Relaxed crystal structures

Na3Pd2Sb (Amm2), relaxed in r2SCAN:
{"group": "Amm2", "cell": {"a": 4.995, "b": 4.985, "c": 10.441}, "sites": [["Pd", "2b", 0.5, 0, 0], ["Pd", "2a", 0, 0, 0.5041], ["Sb", "2a", 0, 0, 0.089], ["Na", "2b", 0.5, 0, 0.6291], ["Na", "2b", 0.5, 0, 0.3346], ["Na", "2a", 0, 0, 0.8035]]}

LiMg2Rh2Sb (Amm2), relaxed in r2SCAN:
{"group": "Amm2", "cell": {"a": 4.548, "b": 4.534, "c": 9.475}, "sites": [["Rh", "2b", 0.5, 0, -0.0016], ["Rh", "2a", 0, 0, 0.5], ["Sb", "2a", 0, 0, 0.1446], ["Mg", "2b", 0.5, 0, 0.6568], ["Mg", "2b", 0.5, 0, 0.3538], ["Li", "2a", 0, 0, 0.8418]]}
